Relaxed structures: VSi2 on InAs(001)

The contact is strained to fit the semiconductor's face, in one or more orientations, and the learned potential PET-MAD chose the terminations. DFT then relaxed each cell, with the semiconductor's middle held.

A periodic cell with two interfaces (As58In48Si80V44), relaxed in r2SCAN:
230
Lattice="4.319 4.319 0 -12.9569 12.9569 0 -1.0192 -0.6612 40.5704" pbc="T T T"
In -2.159 2.159 0.763
In -6.478 6.478 0.763
In -2.159 6.478 0.763
In -10.797 10.797 0.763
In -6.478 10.797 0.763
In -10.797 15.116 0.763
As -2.159 4.319 2.291
As 2.159 4.319 2.291
As -6.478 8.638 2.291
As -2.159 8.638 2.291
As -10.797 12.957 2.291
As -6.478 12.957 2.291
In -4.319 4.319 3.817
In 0 4.319 3.817
In -8.638 8.638 3.817
In -4.319 8.638 3.817
In -12.957 12.957 3.817
In -8.638 12.957 3.817
As 0 2.16 5.344
As -4.319 6.478 5.344
As 0 6.478 5.344
As -8.638 10.797 5.344
As -4.319 10.797 5.344
As -8.638 15.116 5.344
In -6.448 6.431 6.842
In -2.192 6.431 6.849
In -6.5 10.828 6.838
In -2.125 2.08 6.918
In 2.171 2.245 6.922
In -10.802 10.849 6.862
As -6.533 8.625 8.278
As -2.144 4.287 8.381
As -2.215 8.592 8.353
As -6.39 13 8.404
As -10.796 12.994 8.45
As 2.228 4.3 8.635
In -4.414 9.226 9.686
In -4.244 12.028 9.658
In -0.09 5.24 9.769
In -0.035 8.085 9.75
In -8.562 12.606 9.766
In -12.806 13.108 10.259
As -1.523 1.699 12.139
As 1.466 1.931 12.111
As -11.343 11.377 12.083
As -4.718 4.889 12.173
As -1.698 5.055 12.165
As -8.02 8.188 12.212
As -4.949 8.315 12.158
As -8.274 11.565 12.165
Si 0.553 5.519 13.129
Si -2.694 8.771 13.092
Si -5.976 12.019 13.1
Si -9.19 15.209 13.105
V 0.119 0.237 13.641
V -0.147 3.227 13.645
V -3.382 6.477 13.648
V -3.102 3.491 13.677
V -6.346 6.754 13.653
V -6.636 9.717 13.672
V -9.612 9.983 13.651
V -9.916 12.945 13.662
Si 2.157 3.887 14.327
Si -1.083 7.143 14.307
Si -4.329 10.386 14.307
Si -7.588 13.611 14.352
Si 1.487 1.68 14.994
Si -1.518 1.785 14.983
Si -1.738 4.943 15.002
Si -4.748 5.032 15.008
Si -4.984 8.184 15.012
Si -8.007 8.272 15.022
Si -8.242 11.399 15.019
Si -11.26 11.503 14.999
V 0.534 5.514 15.687
V -2.706 8.765 15.675
V -5.964 12.003 15.685
V -9.203 15.228 15.691
Si 0.052 0.226 16.267
Si -0.085 3.242 16.262
Si -3.175 3.471 16.256
Si -3.321 6.497 16.26
Si -6.42 6.715 16.255
Si -6.57 9.733 16.266
Si -9.677 9.949 16.273
Si -9.82 12.958 16.264
Si 2.143 3.891 16.899
Si -1.089 7.139 16.892
Si -4.336 10.383 16.898
Si -7.586 13.616 16.907
V -1.547 1.823 17.595
V -1.72 4.891 17.601
V -4.79 5.072 17.597
V -4.966 8.136 17.608
V -8.031 8.311 17.617
V -8.206 11.367 17.614
V -11.267 11.54 17.618
V -11.438 14.602 17.605
Si 0.526 5.514 18.291
Si -2.718 8.762 18.294
Si -5.959 12 18.318
Si -9.192 15.23 18.31
Si -0.124 3.284 18.924
Si -3.145 3.425 18.919
Si -3.371 6.533 18.93
Si -6.388 6.671 18.934
Si -9.84 13.001 18.945
Si -12.858 13.141 18.937
Si -6.61 9.771 18.953
Si -9.624 9.91 18.955
V 2.147 3.891 19.576
V -1.098 7.134 19.565
V -4.338 10.383 19.584
V -7.574 13.615 19.601
Si -1.567 1.847 20.204
Si -1.707 4.86 20.202
Si -4.814 5.087 20.205
Si -4.952 8.109 20.223
Si -8.049 8.335 20.241
Si -8.18 11.346 20.245
Si -11.28 11.57 20.237
Si -11.414 14.579 20.221
Si 0.523 5.509 20.833
Si -2.725 8.756 20.852
Si -5.954 11.998 20.889
Si -9.185 15.234 20.872
V -0.098 3.262 21.534
V -3.178 3.437 21.521
V -3.355 6.503 21.534
V -6.413 6.684 21.554
V -6.594 9.754 21.581
V -9.639 9.93 21.587
V -9.811 12.985 21.571
V -12.883 13.171 21.55
Si 2.148 3.897 22.236
Si -1.105 7.119 22.224
Si -4.343 10.378 22.261
Si -7.57 13.628 22.291
Si -1.53 1.81 22.863
Si -1.754 4.887 22.862
Si -4.778 5.03 22.863
Si -5.006 8.155 22.904
Si -7.994 8.286 22.934
Si -8.22 11.395 22.942
Si -11.236 11.544 22.923
Si -11.455 14.628 22.892
V 0.518 5.501 23.428
V -2.727 8.736 23.454
V -9.182 15.253 23.491
V -5.942 11.991 23.597
Si -0.074 3.24 24.142
Si -3.231 3.453 24.11
Si -3.315 6.457 24.106
Si -6.426 6.682 24.139
Si 0.031 0.253 24.152
Si -9.685 9.957 24.181
Si -9.788 12.994 24.178
Si -6.569 9.728 24.258
Si 2.134 3.897 24.797
Si -1.098 7.095 24.803
Si -4.304 10.329 24.803
Si -7.576 13.656 24.85
V -1.789 4.799 25.442
V -1.54 1.897 25.455
V -4.759 5.078 25.459
V -5.017 8.049 25.545
V -7.987 8.296 25.488
V -8.319 11.389 25.536
V -11.496 14.575 25.521
V -11.196 11.645 25.561
Si 0.505 5.48 25.984
Si -2.702 8.687 26.002
Si -9.17 15.302 26.055
Si -5.963 11.905 26.232
As -3.171 6.409 26.913
As -0.314 0.323 27.019
As -0.006 3.277 26.989
As -3.391 3.366 26.984
As -6.568 6.619 26.954
As -9.661 9.846 27.174
As -9.67 13.214 27.196
As -5.695 9.772 27.447
In -7.558 14.319 28.855
In -11.683 14.29 29.008
In -7.733 9.978 29.123
In -3.563 10.153 29.153
In 0.325 5.938 29.265
In -2.503 5.866 29.432
As 1.23 3.615 30.472
As -11.81 12.118 30.549
As -7.544 12.223 30.53
As -3.135 3.667 30.743
As -7.625 7.926 30.733
As -3.176 8.068 30.725
In -0.897 3.567 32.145
In 3.303 3.598 32.114
In -9.676 12.248 32.121
In -5.376 7.975 32.17
In -5.465 12.276 32.212
In -0.979 8.044 32.255
As -1 1.429 33.686
As -1.006 5.784 33.671
As -5.342 5.869 33.744
As -9.672 10.129 33.698
As -5.363 10.12 33.711
As -9.66 14.409 33.669
In 1.14 1.498 35.226
In -3.179 5.817 35.226
In 1.14 5.817 35.226
In -7.498 10.136 35.226
In -3.179 10.136 35.226
In -7.498 14.455 35.226
As -3.179 3.658 36.753
As 1.14 3.658 36.753
As -7.498 7.977 36.753
As -3.179 7.977 36.753
As -11.817 12.296 36.753
As -7.498 12.296 36.753
In -1.019 3.658 38.28
In 3.3 3.658 38.28
In -5.338 7.977 38.28
In -1.019 7.977 38.28
In -9.657 12.296 38.28
In -5.338 12.296 38.28
As -1.019 1.498 39.807
As -5.338 5.817 39.807
As -1.019 5.817 39.807
As -9.657 10.136 39.807
As -5.338 10.136 39.807
As -9.657 14.455 39.807

A periodic cell with two interfaces (As55In49Si79V44), relaxed in r2SCAN:
227
Lattice="-4.319 4.319 0 -12.9569 -12.9569 0 -3.8047 -7.2389 39.7916" pbc="T T T"
In -15.116 -10.797 0.763
In -10.797 -10.797 0.763
In -10.797 -6.478 0.763
In -6.478 -6.478 0.763
In -6.478 -2.159 0.763
In -2.159 -2.159 0.763
As -15.116 -8.638 2.291
As -10.797 -8.638 2.291
As -10.797 -4.319 2.291
As -6.478 -4.319 2.291
As -6.478 0 2.291
As -2.159 0 2.291
In -12.957 -12.957 3.817
In -12.957 -8.638 3.817
In -8.638 -8.638 3.817
In -8.638 -4.319 3.817
In -4.319 -4.319 3.817
In -4.319 0 3.817
As -12.957 -10.797 5.344
As -12.957 -6.478 5.344
As -8.638 -6.478 5.344
As -8.638 -2.159 5.344
As -4.319 -2.159 5.344
As -4.319 2.16 5.344
In -6.477 -6.463 6.837
In -2.143 -2.289 6.827
In -15.099 -10.754 6.915
In -10.815 -10.778 6.941
In -10.823 -6.436 6.854
In -6.473 -2.174 6.86
As -14.926 -13.069 8.28
As -10.883 -8.522 8.43
As -10.823 -4.253 8.423
As -6.453 -4.34 8.383
As -15.114 -8.616 8.543
As -6.591 -0.078 8.461
In -4.227 -0.419 9.526
In -8.662 -7.995 9.851
In -8.656 -4.124 9.957
In -12.97 -13.086 10.136
In -4.454 -4.973 10.127
In -12.957 -8.511 10.191
As -13.192 -10.824 11.379
In -6.711 -2.655 11.464
As -3.528 -2.475 11.614
As -10.023 -6.133 11.687
As -6.73 -5.934 11.686
As -9.962 -9.212 11.845
As -16.46 -12.452 11.866
Si -17.029 -10.191 12.526
Si -13.69 -7.142 12.568
Si -10.527 -3.827 12.721
Si -7.189 -0.355 12.707
V -8.262 -4.547 13.136
V -5.181 -4.246 13.149
V -11.385 -7.718 13.229
V -8.473 -7.487 13.234
V -15.014 -13.912 13.256
V -14.792 -10.987 13.26
V -11.591 -10.682 13.268
V -4.956 -1.161 13.281
Si -15.351 -8.674 13.814
Si -12.13 -5.457 13.866
Si -8.853 -2.199 13.879
Si -5.604 1.123 13.918
Si -13.242 -12.343 14.468
Si -13.137 -9.305 14.459
Si -6.761 -5.863 14.522
Si -6.634 -2.828 14.486
Si -9.972 -9.089 14.618
Si -9.909 -6.079 14.567
Si -3.525 -2.606 14.576
Si -16.411 -12.561 14.652
V -16.96 -10.278 15.221
V -13.738 -7.047 15.22
V -10.483 -3.808 15.236
V -7.268 -0.565 15.253
Si -14.909 -13.981 15.846
Si -14.676 -10.89 15.815
Si -11.704 -10.759 15.812
Si -11.471 -7.668 15.831
Si -8.424 -7.501 15.832
Si -8.208 -4.414 15.8
Si -5.22 -4.284 15.803
Si -5.005 -1.192 15.848
Si -15.347 -8.665 16.442
Si -12.103 -5.425 16.457
Si -8.869 -2.19 16.453
Si -5.64 1.055 16.48
V -13.106 -9.293 17.15
V -16.348 -12.534 17.19
V -13.276 -12.362 17.153
V -10.03 -9.113 17.168
V -9.862 -6.059 17.172
V -6.802 -5.872 17.151
V -6.622 -2.821 17.154
V -3.569 -2.642 17.183
Si -13.731 -7.049 17.843
Si -10.484 -3.801 17.847
Si -16.967 -10.282 17.86
Si -7.259 -0.574 17.872
Si -14.88 -13.955 18.506
Si -14.742 -10.944 18.488
Si -11.635 -10.709 18.482
Si -11.5 -7.695 18.494
Si -8.393 -7.469 18.502
Si -8.263 -4.458 18.491
Si -5.166 -4.236 18.5
Si -5.028 -1.227 18.519
V -18.592 -11.907 19.149
V -15.348 -8.666 19.123
V -12.105 -5.426 19.116
V -8.872 -2.188 19.148
Si -16.318 -12.521 19.795
Si -13.296 -12.375 19.771
Si -13.075 -9.27 19.759
Si -10.051 -9.135 19.774
Si -9.842 -6.034 19.784
Si -6.822 -5.892 19.779
Si -6.611 -2.8 19.792
Si -3.587 -2.663 19.801
Si -16.974 -10.294 20.408
Si -13.719 -7.04 20.394
Si -10.491 -3.804 20.403
Si -7.254 -0.571 20.437
V -14.891 -13.984 21.131
V -14.721 -10.91 21.083
V -11.644 -10.728 21.08
V -11.478 -7.676 21.101
V -8.41 -7.489 21.115
V -8.255 -4.436 21.104
V -5.179 -4.256 21.116
V -5.017 -1.205 21.146
Si -15.342 -8.661 21.789
Si -12.106 -5.428 21.828
Si -18.59 -11.908 21.852
Si -8.878 -2.192 21.858
Si -13.26 -12.333 22.424
Si -13.094 -9.293 22.407
Si -10.016 -9.081 22.446
Si -6.807 -5.858 22.45
Si -16.501 -15.553 22.488
Si -16.361 -12.588 22.473
Si -9.881 -6.088 22.465
Si -6.641 -2.842 22.476
V -12.644 -14.612 23.01
V -9.407 -11.353 23.017
V -6.181 -8.132 23.042
V -2.937 -4.878 23.104
Si -14.682 -10.829 23.629
Si -11.678 -10.773 23.688
Si -11.461 -7.61 23.722
Si -8.419 -7.523 23.733
Si -5.223 -4.363 23.691
Si -17.953 -14.124 23.843
Si -14.888 -13.994 23.842
Si -8.271 -4.421 23.758
Si -11.052 -12.996 24.37
Si -14.27 -16.219 24.476
Si -7.72 -9.67 24.477
Si -4.614 -6.581 24.502
V -16.244 -12.41 25.042
V -13.309 -12.259 24.997
V -13.063 -9.312 24.985
V -6.867 -5.835 25.036
V -16.589 -15.669 25.061
V -10.088 -9.063 25.076
V -9.786 -6.176 25.134
V -6.616 -2.931 25.052
Si -9.477 -11.368 25.552
Si -12.739 -14.524 25.651
Si -2.892 -4.962 25.755
As -14.721 -10.729 26.397
As -11.718 -10.882 26.526
As -8.302 -7.893 26.515
As -11.575 -7.502 26.545
As -5.141 -4.366 26.455
As -8.197 -4.406 26.608
As -16.339 -14.035 26.94
In -10.527 -5.006 27.936
In -18.693 -13.807 28.109
In -14.072 -13.779 28.368
In -10.178 -9.18 28.371
In -6.471 -5.061 28.649
In -15.485 -9.439 28.7
As -14.568 -16.021 29.793
As -10.22 -11.477 29.798
As -6.043 -7.345 29.825
As -14.573 -11.621 29.932
As -10.272 -7 29.873
As -6.06 -2.813 29.914
In -16.748 -15.913 31.302
In -16.767 -11.678 31.411
In -12.39 -11.503 31.403
In -12.427 -7.223 31.387
In -8.144 -7.219 31.428
In -8.215 -2.864 31.419
As -16.784 -18.002 32.932
As -16.761 -13.81 32.939
As -12.433 -13.741 32.887
As -12.433 -9.365 32.937
As -8.134 -9.388 32.93
As -8.124 -5.047 32.926
In -18.921 -13.717 34.447
In -14.602 -13.717 34.447
In -14.602 -9.398 34.447
In -10.283 -9.398 34.447
In -10.283 -5.079 34.447
In -5.964 -5.079 34.447
As -18.921 -15.877 35.974
As -14.602 -15.877 35.974
As -14.602 -11.558 35.974
As -10.283 -11.558 35.974
As -10.283 -7.239 35.974
As -5.964 -7.239 35.974
In -16.762 -15.877 37.501
In -16.762 -11.558 37.501
In -12.443 -11.558 37.501
In -12.443 -7.239 37.501
In -8.124 -7.239 37.501
In -8.124 -2.92 37.501
As -16.762 -18.036 39.028
As -16.762 -13.717 39.028
As -12.443 -13.717 39.028
As -12.443 -9.398 39.028
As -8.124 -9.398 39.028
As -8.124 -5.079 39.028

A periodic cell with two interfaces (As56In48Si77V44), relaxed in r2SCAN:
225
Lattice="8.6379 0 0 0 12.9569 0 1.6622 3.1208 39.4762" pbc="T T T"
In 2.159 2.159 0.763
In 6.478 2.159 0.763
In 2.159 6.478 0.763
In 6.478 6.478 0.763
In 2.159 10.797 0.763
In 6.478 10.797 0.763
As 2.159 4.319 2.291
As 6.478 4.319 2.291
As 2.159 8.638 2.291
As 6.478 8.638 2.291
As 2.159 12.957 2.291
As 6.478 12.957 2.291
In 4.319 4.319 3.817
In 8.638 4.319 3.817
In 4.319 8.638 3.817
In 8.638 8.638 3.817
In 4.319 12.957 3.817
In 8.638 12.957 3.817
As 4.319 2.159 5.344
As 8.638 2.159 5.344
As 4.319 6.478 5.344
As 8.638 6.478 5.344
As 4.319 10.797 5.344
As 8.638 10.797 5.344
In 2.159 10.8 6.847
In 6.478 10.8 6.847
In 2.151 2.19 6.891
In 6.47 2.19 6.891
In 2.168 6.454 6.89
In 6.487 6.454 6.89
As 2.331 8.621 8.382
As 6.65 8.621 8.381
As 1.983 12.979 8.381
As 6.302 12.98 8.381
As 2.155 4.322 8.507
As 6.474 4.322 8.507
In 4.512 9.401 9.706
In 8.83 9.401 9.707
In 4.121 12.197 9.707
In 8.44 12.197 9.706
In 4.313 4.324 10.106
In 8.632 4.326 10.105
As 0.886 2.485 12.023
As 5.206 2.485 12.025
As 3.408 6.164 12.025
As 7.727 6.163 12.026
As 0.931 8.723 12.219
As 5.249 8.724 12.219
As 3.363 12.879 12.215
As 7.683 12.878 12.215
Si 2.147 4.324 13.048
Si 6.466 4.324 13.05
Si 2.147 10.801 13.051
Si 6.466 10.801 13.051
V 3.208 2.073 13.652
V 7.526 2.073 13.652
V 1.086 6.573 13.657
V 5.404 6.574 13.656
V 3.195 8.6 13.672
V 7.514 8.6 13.672
V 1.099 13 13.67
V 5.417 13.002 13.669
Si 4.305 4.324 14.33
Si 8.625 4.324 14.331
Si 4.307 10.8 14.351
Si 8.625 10.8 14.351
Si 1.033 2.157 14.944
Si 5.352 2.158 14.945
Si 3.26 6.489 14.948
Si 7.578 6.488 14.948
Si 1.021 8.652 15.003
Si 5.34 8.653 15.002
Si 3.272 12.949 14.998
Si 7.591 12.948 14.998
V 2.146 4.324 15.624
V 6.465 4.323 15.623
V 2.147 10.801 15.647
V 6.466 10.8 15.646
Si 3.24 2.152 16.253
Si 7.559 2.152 16.255
Si 1.052 6.494 16.26
Si 5.372 6.493 16.261
Si 3.235 8.631 16.274
Si 7.554 8.631 16.274
Si 1.058 12.972 16.269
Si 5.377 12.97 16.269
Si 4.306 4.322 16.877
Si 8.622 4.323 16.877
Si 4.307 10.8 16.9
Si 8.626 10.801 16.9
V 1.068 2.167 17.583
V 5.385 2.164 17.586
V 3.227 6.48 17.591
V 7.546 6.481 17.593
V 1.066 8.643 17.6
V 5.387 8.643 17.601
V 3.225 12.959 17.592
V 7.543 12.957 17.594
Si 2.145 4.324 18.278
Si 6.464 4.324 18.282
Si 2.148 10.8 18.307
Si 6.467 10.8 18.307
Si 3.205 2.159 18.901
Si 7.523 2.158 18.902
Si 1.089 6.49 18.913
Si 5.41 6.489 18.912
Si 3.213 8.63 18.917
Si 7.534 8.631 18.919
Si 1.078 12.971 18.907
Si 5.394 12.969 18.909
V 4.305 4.325 19.549
V 8.621 4.322 19.549
V 4.306 10.799 19.581
V 8.627 10.799 19.581
Si 1.082 2.153 20.202
Si 5.399 2.157 20.208
Si 3.215 6.495 20.215
Si 7.532 6.49 20.219
Si 1.094 8.633 20.228
Si 5.416 8.638 20.223
Si 3.194 12.971 20.215
Si 7.513 12.964 20.208
Si 2.145 4.327 20.813
Si 6.464 4.326 20.827
Si 2.149 10.797 20.85
Si 6.47 10.798 20.856
V 3.218 2.181 21.515
V 7.535 2.156 21.513
V 1.078 6.475 21.532
V 5.397 6.497 21.537
V 3.248 8.642 21.54
V 1.04 12.956 21.518
V 5.361 12.966 21.532
V 7.568 8.631 21.551
Si 4.308 4.343 22.228
Si 8.62 4.314 22.22
Si 4.309 10.802 22.259
Si 8.628 10.79 22.265
Si 1.034 2.146 22.841
Si 3.205 12.98 22.847
Si 7.515 12.965 22.841
Si 5.346 2.171 22.85
Si 3.25 6.508 22.865
Si 7.588 6.483 22.875
Si 1.076 8.611 22.882
Si 5.412 8.639 22.871
V 2.145 4.332 23.435
V 6.471 4.327 23.493
V 2.147 10.793 23.602
V 6.468 10.81 23.564
Si 3.218 2.204 24.118
Si 7.549 2.168 24.1
Si 5.366 6.456 24.139
Si 9.601 12.93 24.137
Si 1.075 6.428 24.18
Si 7.623 8.604 24.249
Si 3.324 8.656 24.213
Si 5.303 13.008 24.183
Si 8.721 4.271 24.771
Si 4.197 4.351 24.823
Si 4.331 10.848 24.789
Si 8.607 10.822 24.81
V 9.669 2.028 25.44
V 1.155 8.649 25.428
V 5.47 8.649 25.445
V 3.102 12.991 25.362
V 7.451 13.001 25.393
V 5.336 2.205 25.463
V 7.56 6.371 25.476
V 3.253 6.572 25.453
Si 6.446 4.308 26.001
As 2.224 10.766 26.299
As 6.499 10.813 26.272
As 3.119 2.256 26.734
As 7.532 15.073 26.827
As 1.173 6.633 26.861
As 5.507 6.761 26.924
In 4.995 12.941 27.371
In 9.464 12.88 27.358
In 4.101 9.327 27.849
In 8.439 9.305 27.811
In 3.463 5.343 28.112
In 7.929 5.361 28.37
As 3.71 3.018 29.325
As 8.037 2.969 29.398
As 8.506 11.545 29.426
As 4.189 11.554 29.464
As 3.521 7.484 29.698
As 7.851 7.563 29.764
In 1.619 3.103 30.963
In 5.881 3.113 30.959
In 1.939 11.751 31.011
In 6.281 11.76 31.017
In 1.411 7.479 31.229
In 5.682 7.47 31.215
As 1.687 13.915 32.548
As 6.002 13.923 32.547
As 1.633 5.23 32.593
As 5.95 5.233 32.591
As 1.677 9.667 32.646
As 5.992 9.661 32.637
In 3.822 5.28 34.132
In 8.141 5.28 34.132
In 3.822 9.599 34.132
In 8.141 9.599 34.132
In 3.822 13.918 34.132
In 8.141 13.918 34.132
As 3.822 3.121 35.659
As 8.141 3.121 35.659
As 3.822 7.44 35.659
As 8.141 7.44 35.659
As 3.822 11.759 35.659
As 8.141 11.759 35.659
In 1.662 3.121 37.186
In 5.981 3.121 37.186
In 1.662 7.44 37.186
In 5.981 7.44 37.186
In 1.662 11.759 37.186
In 5.981 11.759 37.186
As 1.662 5.28 38.713
As 5.981 5.28 38.713
As 1.662 9.599 38.713
As 5.981 9.599 38.713
As 1.662 13.918 38.713
As 5.981 13.918 38.713
